Relaxed structures: K0.5Ag0.5Ta0.75Nb0.25O3/PbZrO3 on NdScO3(001)

Each layer is strained to the substrate's lattice, and an alloy is one ordered cell. In a superlattice, the layers' middles were held while the interfaces relaxed.

Bulk K0.5Ag0.5Ta0.75Nb0.25O3, strained in its (001) plane, started from a⁻a⁻c⁻ tilts (K0.5Ag0.5Ta0.75Nb0.25O3), relaxed in r2SCAN:
{"group": "P2/m", "cell": {"a": 5.683, "b": 5.683, "c": 7.914, "beta": 90.0}, "sites": [["Ag", "2n", 0, 0.5, 0.2507], ["K", "2m", 0.5, 0, 0.7495], ["Nb", "1h", 0.5, 0.5, 0.5], ["O", "2m", 0.0002, 0, 0.7501], ["O", "2n", 0.4998, 0.5, 0.75], ["O", "4o", 0.2496, 0.2498, 0.4999], ["O", "4o", 0.25, 0.2501, 0.0001], ["Ta", "1a", 0, 0, 0], ["Ta", "1c", 0, 0, 0.5], ["Ta", "1e", 0.5, 0.5, 0]]}

Bulk PbZrO3, strained in its (001) plane, started from a⁻a⁻c⁻ tilts (PbZrO3), relaxed in r2SCAN:
{"group": "C2/c", "cell": {"a": 10.198, "b": 5.683, "c": 5.683, "beta": 123.44}, "sites": [["O", "4e", 0, 0.2897, 0.75], ["O", "8f", 0.2363, 0.0584, 0.6782], ["Pb", "4e", 0, 0.2623, 0.25], ["Zr", "4c", 0.25, 0.25, 0]]}

A superlattice of the two layers (6 Ag, 5 K, 3 Nb, 72 O, 13 Pb, 8 Ta and 13 Zr atoms), relaxed in r2SCAN:
120
Lattice="5.683 0 0 0 5.683 0 -0.0001 0 49.3553" pbc="T T T"
Ta 0.005 0.003 0.002
O 4.537 4.066 0.141
O 0.091 0.101 1.948
O 2.642 2.797 2.033
Ag 0.104 2.872 1.983
K 2.885 5.671 1.986
O 4.238 1.413 3.932
Nb 2.991 2.843 3.949
O 4.267 4.26 3.883
Ta 0.135 0.018 3.972
O 1.411 4.302 3.98
O 1.386 1.436 4.05
K 2.877 0.002 5.941
O 2.842 2.862 5.937
O 5.642 5.667 5.939
Ag 0.092 2.853 5.953
Ta 0 0 7.914
O 1.421 1.421 7.912
O 4.262 1.421 7.915
Ta 2.841 2.841 7.914
O 1.421 4.262 7.914
O 4.262 4.262 7.916
O 0.001 0.001 9.892
K 2.841 0 9.896
Ag 0 2.842 9.899
O 2.84 2.841 9.893
Ta 0 0 11.871
O 1.418 1.42 11.873
O 4.264 1.419 11.871
Nb 2.841 2.841 11.871
O 1.418 4.264 11.872
O 4.265 4.263 11.869
K 2.842 0 13.846
Ag 0 2.841 13.844
O 2.843 2.842 13.85
O 5.682 5.682 13.851
Ta 0.008 0.1 15.83
O 1.42 1.404 15.795
Ta 2.837 2.929 15.834
O 1.418 4.249 15.801
O 4.263 1.408 15.854
O 4.256 4.245 15.864
K 2.837 0.06 17.797
O 2.733 2.802 17.804
Ag 0.015 2.955 17.78
O 0.075 5.654 17.809
O 4.282 4.226 19.634
O 4.246 1.369 19.721
Ta 5.677 0.127 19.79
Nb 2.863 2.99 19.789
O 1.411 1.399 19.918
O 1.457 4.267 19.862
O 3.078 2.818 21.742
O 5.476 5.526 21.737
Pb 2.87 0.193 21.885
Ag 5.662 2.958 21.884
O 1.106 1.754 23.59
O 1.78 4.646 23.768
Zr 0.01 0.006 23.862
Zr 2.829 2.876 23.872
O 3.926 1.112 23.98
O 4.534 4.01 24.158
O 0.301 0.116 25.986
Pb 0.028 2.752 25.998
O 2.534 2.839 25.988
Pb 2.827 5.601 25.977
O 3.966 1.132 27.94
O 4.569 3.973 27.887
Zr 0.003 0.013 28.12
Zr 2.847 2.848 28.123
O 1.119 1.736 28.348
O 1.73 4.576 28.311
Pb 2.87 0.095 30.239
O 3.156 2.819 30.247
O 5.371 5.634 30.247
Pb 5.662 2.942 30.251
O 1.117 1.723 32.156
O 1.724 4.564 32.156
Zr 0 0 32.376
Zr 2.841 2.841 32.376
O 3.959 1.119 32.596
O 4.566 3.96 32.596
O 0.322 0.046 34.498
Pb 0.024 2.739 34.498
O 2.519 2.888 34.498
Pb 2.818 5.58 34.498
O 3.959 1.119 36.401
O 4.566 3.96 36.401
Zr 0 0 36.621
Zr 2.841 2.841 36.621
O 1.117 1.723 36.84
O 1.724 4.564 36.84
Pb 2.865 0.103 38.743
O 3.164 2.795 38.743
Pb 5.659 2.944 38.743
O 5.361 5.637 38.743
O 1.121 1.72 40.651
O 1.731 4.566 40.67
Zr 5.68 0.002 40.867
Zr 2.849 2.838 40.864
O 3.958 1.113 41.065
O 4.578 3.95 41.079
O 0.3 0.044 42.997
Pb 0.034 2.751 42.991
O 2.552 2.873 42.989
Pb 2.794 5.57 43.001
O 4.603 3.923 44.923
O 3.959 1.094 44.979
Zr 2.839 2.82 45.114
Zr 0.005 5.67 45.124
O 1.762 4.583 45.238
O 1.122 1.714 45.332
O 3.112 2.983 47.214
Pb 2.827 5.644 47.23
Pb 5.607 2.948 47.256
O 5.483 5.5 47.266
O 1.283 1.472 49.083
O 1.572 4.448 49.134
O 4.16 1.192 49.242
Zr 2.856 2.834 49.338
